Relaxed crystal structures

CsK2MnO4 (I-42m), relaxed in r2SCAN+U:
{"group": "I-42m", "cell": {"a": 6.402, "c": 7.712}, "sites": [["Cs", "2a", 0, 0, 0], ["K", "4d", 0, 0.5, 0.25], ["Mn", "2b", 0, 0, 0.5], ["O", "8i", 0.1547, 0.1547, 0.3754]]}

Li2NiMnO4 (P2/c), relaxed in r2SCAN+U:
{"group": "P2/c", "cell": {"a": 5.071, "b": 5.683, "c": 5.028, "beta": 111.84}, "sites": [["Mn", "2e", 0, 0.1293, 0.25], ["Ni", "2f", 0.5, 0.3785, 0.25], ["Li", "2f", 0.5, 0.8697, 0.25], ["Li", "2e", 0, 0.6188, 0.25], ["O", "4g", 0.7791, 0.115, 0.4865], ["O", "4g", 0.2504, 0.3618, 0.4797]]}

Li2MnVO4 (Pc), relaxed in r2SCAN+U:
{"group": "Pc", "cell": {"a": 5.312, "b": 5.8, "c": 5.204, "beta": 113.51}, "sites": [["Li", "2a", 0, 0.1203, 0], ["Li", "2a", 0.4917, 0.3707, 0.9957], ["Mn", "2a", 0.0184, 0.3778, 0.4775], ["V", "2a", 0.5184, 0.1336, 0.4961], ["O", "2a", 0.2614, 0.3599, 0.2416], ["O", "2a", 0.3008, 0.107, 0.7182], ["O", "2a", 0.7335, 0.1173, 0.2389], ["O", "2a", 0.7521, 0.3529, 0.7012]]}

K2MnCrO4 (Pc), relaxed in r2SCAN+U:
{"group": "Pn", "cell": {"a": 8.152, "b": 5.683, "c": 5.626, "beta": 89.95}, "sites": [["Cr", "2a", 0.126, 0.7993, 0], ["Mn", "2a", 0.8752, 0.7069, 0.4949], ["K", "2a", 0.1242, 0.2193, 0.4724], ["K", "2a", 0.8771, 0.2846, 0.9767], ["O", "2a", 0.0805, 0.7682, 0.3072], ["O", "2a", 0.9454, 0.7269, 0.8404], ["O", "2a", 0.1722, 0.0994, 0.9417], ["O", "2a", 0.3036, 0.631, 0.9342]]}

Li2MnVO4 (Pc), relaxed in r2SCAN+U:
{"group": "Pn", "cell": {"a": 6.429, "b": 5.658, "c": 4.98, "beta": 89.46}, "sites": [["V", "2a", 0.125, 0.8387, 0], ["Mn", "2a", 0.8674, 0.6675, 0.4941], ["Li", "2a", 0.1225, 0.1638, 0.497], ["Li", "2a", 0.8699, 0.3299, 0.997], ["O", "2a", 0.1274, 0.8368, 0.3645], ["O", "2a", 0.8902, 0.6766, 0.9047], ["O", "2a", 0.1093, 0.1395, 0.8969], ["O", "2a", 0.3512, 0.6792, 0.8977]]}

Li2NiMnO4 (P2), relaxed in r2SCAN+U:
{"group": "P2", "cell": {"a": 5.06, "b": 5.755, "c": 4.99, "beta": 110.93}, "sites": [["Mn", "1a", 0, 0.129, 0], ["Mn", "1b", 0, 0.872, 0.5], ["Ni", "1c", 0.5, 0.3803, 0], ["Ni", "1a", 0, 0.624, 0], ["Li", "1b", 0, 0.3836, 0.5], ["Li", "1c", 0.5, 0.8706, 0], ["Li", "1d", 0.5, 0.6195, 0.5], ["Li", "1d", 0.5, 0.132, 0.5], ["O", "2e", 0.7777, 0.116, 0.2387], ["O", "2e", 0.7795, 0.8906, 0.742], ["O", "2e", 0.2445, 0.3587, 0.2261], ["O", "2e", 0.2389, 0.6414, 0.7382]]}

LiNi2MnO4 (P2/c), relaxed in r2SCAN+U:
{"group": "P2/c", "cell": {"a": 5.201, "b": 5.759, "c": 5.217, "beta": 112.5}, "sites": [["Mn", "2e", 0, 0.1208, 0.25], ["Ni", "2f", 0.5, 0.3692, 0.25], ["Ni", "2e", 0, 0.6274, 0.25], ["Li", "2f", 0.5, 0.8787, 0.25], ["O", "4g", 0.7581, 0.1193, 0.5135], ["O", "4g", 0.2477, 0.3699, 0.4818]]}
